Relaxed structures: P-6m2 GaSe(0001) on R-3c Ba3W2O9(11-23)

10 cells of GaSe(0001) on 1 of Ba3W2O9(11-23), with [1-210] along [01-1-1]; the film is strained by +2.9% and −5.0% in the plane and +0.7% along its normal. The learned potential PET-MAD placed the film on the substrate, for up to three pairs of terminations. DFT then relaxed up to 6 Å on each side of the interface, with the rest of the substrate held and the rest of the film rigid, and the same atoms of each slab alone.

The strained slab of P-6m2 GaSe(0001) alone (80 Ga and 80 Se atoms), relaxed in r2SCAN+rVV10:
160
Lattice="7.4355 0 0 -0.5753 16.0933 0 0 0 43.2" pbc="T T F"
Se 2.711 0.141 7.095
Se 6.428 0.142 7.096
Se 1.109 3.359 7.096
Se 4.826 3.359 7.096
Se 3.224 6.579 7.096
Se 6.942 6.578 7.096
Se 1.621 9.797 7.095
Se 5.34 9.798 7.095
Se 0.02 13.016 7.096
Se 3.737 13.016 7.096
Ga 2.933 2.279 8.271
Ga 6.651 2.281 8.271
Ga 1.331 5.499 8.271
Ga 5.048 5.498 8.272
Ga -0.272 8.718 8.271
Ga 3.446 8.719 8.271
Ga 1.844 11.935 8.272
Ga 5.561 11.937 8.271
Ga 0.241 15.155 8.271
Ga 3.959 15.155 8.271
Ga 2.934 2.278 10.709
Ga 6.652 2.278 10.708
Ga 1.332 5.496 10.709
Ga 5.05 5.497 10.709
Ga -0.27 8.715 10.708
Ga 3.448 8.715 10.708
Ga 1.845 11.934 10.709
Ga 5.564 11.934 10.708
Ga 0.243 15.152 10.708
Ga 3.962 15.153 10.709
Se 2.71 0.139 11.883
Se 6.428 0.139 11.883
Se 1.108 3.357 11.883
Se 4.826 3.357 11.883
Se 3.223 6.576 11.883
Se 6.941 6.576 11.883
Se 1.621 9.795 11.883
Se 5.339 9.795 11.883
Se 0.019 13.013 11.883
Se 3.737 13.013 11.883
Se 0.91 1.214 15.175
Se 4.628 1.214 15.175
Se 3.026 4.432 15.175
Se 6.744 4.432 15.175
Se 1.424 7.651 15.175
Se 5.142 7.651 15.175
Se -0.178 10.869 15.175
Se 3.539 10.869 15.175
Se 1.937 14.088 15.175
Se 5.655 14.088 15.175
Ga 2.735 0.135 16.349
Ga 6.453 0.135 16.349
Ga 1.133 3.353 16.349
Ga 4.851 3.353 16.349
Ga 3.248 6.572 16.349
Ga 6.966 6.572 16.349
Ga 1.646 9.79 16.349
Ga 5.364 9.79 16.349
Ga 0.044 13.009 16.349
Ga 3.762 13.009 16.349
Ga 2.736 0.133 18.78
Ga 6.454 0.133 18.78
Ga 1.134 3.352 18.78
Ga 4.852 3.352 18.78
Ga 3.25 6.571 18.78
Ga 6.968 6.571 18.78
Ga 1.648 9.789 18.78
Ga 5.365 9.789 18.78
Ga 0.045 13.008 18.78
Ga 3.763 13.008 18.78
Se 0.912 1.213 19.953
Se 4.63 1.213 19.953
Se 3.028 4.431 19.953
Se 6.745 4.431 19.953
Se 1.426 7.65 19.953
Se 5.143 7.65 19.953
Se -0.177 10.869 19.953
Se 3.541 10.869 19.953
Se 1.939 14.087 19.953
Se 5.657 14.087 19.953
Se 2.71 0.138 23.248
Se 6.428 0.138 23.248
Se 1.108 3.357 23.248
Se 4.825 3.357 23.248
Se 3.223 6.576 23.248
Se 6.941 6.576 23.248
Se 1.621 9.794 23.248
Se 5.339 9.794 23.248
Se 0.019 13.013 23.248
Se 3.737 13.013 23.248
Ga 2.93 2.278 24.422
Ga 6.648 2.278 24.422
Ga 1.328 5.497 24.422
Ga 5.046 5.497 24.422
Ga -0.274 8.716 24.422
Ga 3.444 8.716 24.422
Ga 1.841 11.934 24.422
Ga 5.559 11.934 24.422
Ga 0.239 15.153 24.422
Ga 3.957 15.153 24.422
Ga 2.93 2.278 26.852
Ga 6.648 2.278 26.852
Ga 1.328 5.497 26.852
Ga 5.045 5.497 26.852
Ga -0.275 8.716 26.852
Ga 3.443 8.716 26.852
Ga 1.841 11.934 26.852
Ga 5.559 11.934 26.852
Ga 0.239 15.153 26.852
Ga 3.957 15.153 26.852
Se 2.71 0.139 28.026
Se 6.428 0.139 28.026
Se 1.108 3.357 28.026
Se 4.826 3.357 28.026
Se 3.223 6.576 28.026
Se 6.941 6.576 28.026
Se 1.621 9.795 28.026
Se 5.339 9.795 28.026
Se 0.019 13.013 28.026
Se 3.737 13.013 28.026
Se 0.91 1.214 31.318
Se 4.628 1.214 31.318
Se 3.026 4.432 31.318
Se 6.744 4.432 31.318
Se 1.424 7.651 31.318
Se 5.142 7.651 31.318
Se -0.178 10.869 31.318
Se 3.539 10.869 31.318
Se 1.937 14.088 31.318
Se 5.655 14.088 31.318
Ga 2.738 0.134 32.492
Ga 6.455 0.134 32.492
Ga 1.136 3.353 32.492
Ga 4.853 3.353 32.492
Ga 3.251 6.571 32.492
Ga 6.969 6.571 32.492
Ga 1.649 9.79 32.492
Ga 5.367 9.79 32.492
Ga 0.047 13.009 32.492
Ga 3.765 13.009 32.492
Ga 2.733 0.137 34.93
Ga 6.45 0.137 34.93
Ga 1.131 3.355 34.93
Ga 4.848 3.355 34.93
Ga 3.246 6.574 34.93
Ga 6.964 6.574 34.93
Ga 1.644 9.793 34.93
Ga 5.362 9.793 34.93
Ga 0.042 13.011 34.93
Ga 3.76 13.011 34.93
Se 0.909 1.217 36.105
Se 4.627 1.217 36.105
Se 3.025 4.435 36.105
Se 6.742 4.435 36.105
Se 1.423 7.654 36.105
Se 5.14 7.654 36.105
Se -0.18 10.873 36.105
Se 3.538 10.873 36.105
Se 1.936 14.091 36.105
Se 5.654 14.091 36.105
